Relaxed structures: P4/nmm PbClF(001) on Fd-3m Ge(100)

5 cells of PbClF(001) on 5 of Ge(100), with [1-20] along [01-3]; the film is strained by −2.1% and −2.1% in the plane and +3.0% along its normal. The learned potential PET-MAD placed the film on the substrate, for up to three pairs of terminations. DFT then relaxed up to 6 Å on each side of the interface, with the rest of the substrate held and the rest of the film rigid, and the same atoms of each slab alone.

The interface (30 Cl, 30 F, 80 Ge, 10 H and 30 Pb atoms), relaxed in r2SCAN+rVV10:
180
Lattice="4.0008 8.0016 0 -8.0016 4.0008 0 0 0 57.6" pbc="T T F"
H -2.807 2.016 6.52
H -1.188 2.007 6.525
H -6.807 6.016 6.52
H -5.189 6.008 6.525
H -2.807 6.016 6.52
H -1.188 6.008 6.525
H 1.194 6.016 6.52
H 2.812 6.008 6.525
H -2.807 10.017 6.52
H -1.188 10.009 6.525
Ge -3.996 2.009 7.465
Ge 0.005 2.009 7.465
Ge -3.996 6.01 7.465
Ge 0.005 6.01 7.465
Ge -3.996 10.011 7.465
Ge 0.003 0.008 8.842
Ge -3.997 4.009 8.842
Ge 0.003 4.009 8.842
Ge -3.997 8.01 8.842
Ge 0.003 8.01 8.842
Ge -5.998 4.005 10.251
Ge -1.997 4.005 10.251
Ge 2.004 4.005 10.251
Ge -1.997 8.006 10.251
Ge 2.004 8.006 10.251
Ge -1.999 2.005 11.672
Ge -6 6.005 11.672
Ge -1.999 6.005 11.672
Ge 2.001 6.005 11.672
Ge -2 10.006 11.672
Ge -4.001 2 13.089
Ge 0 2 13.089
Ge -4.001 6.001 13.089
Ge 0 6.001 13.089
Ge -4.001 10.002 13.089
Ge 0 0 14.503
Ge -4.001 4.001 14.503
Ge 0 4.001 14.503
Ge -4.001 8.002 14.503
Ge 0 8.002 14.503
Ge -6.001 4.001 15.918
Ge -2 4.001 15.918
Ge 2 4.001 15.918
Ge -2 8.002 15.918
Ge 2 8.002 15.918
Ge -2 2 17.332
Ge -6.001 6.001 17.332
Ge -2 6.001 17.332
Ge 2 6.001 17.332
Ge -2 10.002 17.332
Ge -4.001 2 18.747
Ge 0 2 18.747
Ge -4.001 6.001 18.747
Ge 0 6.001 18.747
Ge -4.001 10.002 18.747
Ge 0 0 20.161
Ge -4.001 4.001 20.161
Ge 0 4.001 20.161
Ge -4.001 8.002 20.161
Ge 0 8.002 20.161
Ge -6.001 4.001 21.576
Ge -2 4.001 21.576
Ge 2 4.001 21.576
Ge -2 8.002 21.576
Ge 2 8.002 21.576
Ge -2 2 22.99
Ge -6.001 6.001 22.99
Ge -2 6.001 22.99
Ge 2 6.001 22.99
Ge -2 10.002 22.99
Ge -0.006 1.984 24.442
Ge -0.007 5.899 24.387
Ge -3.999 6.032 24.405
Ge 0.002 9.967 24.397
Ge -3.996 10.106 24.392
Ge -0.01 7.892 25.744
Ge -4.032 8.11 25.733
Ge -4.039 3.988 25.796
Ge -7.96 4.04 25.94
Ge 0.009 3.952 25.909
Ge -2.017 8.106 27.127
Ge -2.041 3.967 27.35
Ge 1.958 7.87 27.264
Ge -5.932 8.033 27.264
Ge -5.923 4.018 27.377
Ge -3.07 1.888 28.225
Ge -2.919 6.092 28.209
Ge 1.353 5.928 28.686
Ge -5.392 6.104 28.7
Ge -1.563 9.929 28.727
Cl -4.667 9.71 30.532
Cl -2.201 6.409 30.624
Cl 0.112 3.261 30.845
Cl 1.122 8.977 30.793
Cl -5.351 4.032 31.162
Pb -5.107 6.843 31.658
Pb -1.796 9.278 31.835
Pb 0.621 6.04 31.95
Pb -0.183 0.499 32.063
Pb -2.586 3.665 32.11
F 1.76 4.531 33.436
F 2.219 7.281 33.428
F -0.569 7.641 33.412
F -3.394 8.081 33.439
F -1.391 2.056 33.509
F -4.163 2.42 33.498
F -0.992 4.889 33.464
F -3.755 5.267 33.499
F -6.646 5.681 33.488
F -3.035 10.851 33.451
Pb -2.224 6.52 34.938
Pb -4.585 9.62 34.929
Pb 0.234 3.288 35.032
Pb -5.388 4.078 34.959
Pb 0.983 8.837 35.038
Cl -0.196 0.466 36.076
Cl -2.596 3.667 36.076
Cl 0.605 6.068 36.076
Cl -4.997 6.868 36.076
Cl -1.796 9.268 36.076
Cl 0.205 3.267 38.26
Cl -5.396 4.068 38.26
Cl -2.195 6.468 38.26
Cl 1.006 8.869 38.26
Cl -4.596 9.669 38.26
Pb -0.198 0.466 39.352
Pb -2.598 3.667 39.352
Pb 0.603 6.067 39.352
Pb -4.998 6.867 39.352
Pb -1.798 9.268 39.352
F -1.399 2.066 40.877
F -4.199 2.464 40.87
F 1.801 4.466 40.877
F -0.998 4.865 40.87
F -3.8 5.266 40.877
F -6.6 5.665 40.87
F 2.202 7.265 40.87
F -0.599 7.667 40.877
F -3.399 8.065 40.87
F -3 10.867 40.877
Pb 0.205 3.269 42.395
Pb -5.396 4.069 42.395
Pb -2.196 6.47 42.395
Pb 1.005 8.87 42.395
Pb -4.596 9.671 42.395
Cl -0.196 0.466 43.488
Cl -2.596 3.667 43.488
Cl 0.605 6.068 43.488
Cl -4.997 6.868 43.488
Cl -1.796 9.268 43.488
Cl 0.205 3.267 45.672
Cl -5.396 4.068 45.672
Cl -2.195 6.468 45.672
Cl 1.006 8.869 45.672
Cl -4.596 9.669 45.672
Pb -0.196 0.468 46.782
Pb -2.596 3.668 46.782
Pb 0.604 6.069 46.782
Pb -4.997 6.869 46.782
Pb -1.796 9.27 46.782
F -1.394 2.069 48.312
F -4.193 2.467 48.302
F 1.807 4.469 48.312
F -0.993 4.868 48.302
F -3.795 5.27 48.312
F -6.594 5.668 48.302
F 2.208 7.268 48.302
F -0.594 7.67 48.312
F -3.393 8.068 48.302
F -2.994 10.871 48.312
Pb 0.203 3.266 49.84
Pb -5.398 4.066 49.84
Pb -2.198 6.467 49.84
Pb 1.003 8.867 49.84
Pb -4.598 9.668 49.84
Cl -0.192 0.463 50.981
Cl -2.592 3.663 50.981
Cl 0.609 6.064 50.981
Cl -4.992 6.864 50.981
Cl -1.792 9.264 50.981

The strained slab of P4/nmm PbClF(001) alone (30 Cl, 30 F and 30 Pb atoms), relaxed in r2SCAN+rVV10:
90
Lattice="4.0008 8.0016 0 -8.0016 4.0008 0 0 0 33.6" pbc="T T F"
Cl 0.222 3.233 6.73
Cl -5.378 4.033 6.731
Cl -2.178 6.433 6.73
Cl 1.022 8.834 6.731
Cl -4.578 9.634 6.731
Pb -0.18 0.431 7.865
Pb -2.581 3.632 7.866
Pb 0.621 6.032 7.865
Pb -4.981 6.833 7.864
Pb -1.781 9.233 7.865
F -1.379 2.031 9.381
F -4.181 2.431 9.382
F 1.822 4.431 9.381
F -0.98 4.832 9.383
F -3.78 5.232 9.381
F -6.58 5.632 9.382
F 2.221 7.232 9.382
F -0.58 7.631 9.381
F -3.38 8.032 9.382
F -2.98 10.832 9.381
Pb 0.221 3.231 10.9
Pb -5.381 4.031 10.9
Pb -2.181 6.432 10.901
Pb 1.021 8.832 10.9
Pb -4.581 9.633 10.9
Cl -0.18 0.43 12.001
Cl -2.58 3.631 12.001
Cl 0.621 6.031 12.001
Cl -4.981 6.831 12.001
Cl -1.78 9.232 12.001
Cl 0.221 3.231 14.185
Cl -5.38 4.031 14.185
Cl -2.179 6.432 14.185
Cl 1.022 8.832 14.185
Cl -4.58 9.632 14.185
Pb -0.182 0.429 15.277
Pb -2.582 3.63 15.277
Pb 0.619 6.031 15.277
Pb -4.982 6.831 15.277
Pb -1.782 9.231 15.277
F -1.384 2.029 16.802
F -4.183 2.428 16.795
F 1.817 4.43 16.802
F -0.982 4.828 16.795
F -3.784 5.23 16.802
F -6.584 5.628 16.795
F 2.218 7.229 16.795
F -0.583 7.63 16.802
F -3.383 8.029 16.795
F -2.984 10.831 16.802
Pb 0.221 3.233 18.319
Pb -5.381 4.033 18.319
Pb -2.18 6.434 18.319
Pb 1.021 8.834 18.319
Pb -4.58 9.634 18.319
Cl -0.18 0.43 19.413
Cl -2.58 3.631 19.413
Cl 0.621 6.031 19.413
Cl -4.981 6.831 19.413
Cl -1.78 9.232 19.413
Cl 0.221 3.231 21.597
Cl -5.38 4.031 21.597
Cl -2.179 6.432 21.597
Cl 1.022 8.832 21.597
Cl -4.58 9.632 21.597
Pb -0.18 0.431 22.707
Pb -2.58 3.632 22.707
Pb 0.62 6.032 22.707
Pb -4.981 6.833 22.707
Pb -1.78 9.233 22.707
F -1.378 2.033 24.237
F -4.178 2.431 24.227
F 1.823 4.433 24.237
F -0.977 4.831 24.227
F -3.779 5.233 24.237
F -6.578 5.631 24.227
F 2.224 7.232 24.227
F -0.578 7.634 24.237
F -3.377 8.032 24.227
F -2.978 10.834 24.237
Pb 0.219 3.23 25.765
Pb -5.382 4.03 25.765
Pb -2.182 6.431 25.765
Pb 1.019 8.831 25.765
Pb -4.582 9.631 25.765
Cl -0.176 0.426 26.906
Cl -2.576 3.627 26.906
Cl 0.625 6.027 26.906
Cl -4.977 6.827 26.906
Cl -1.776 9.228 26.906
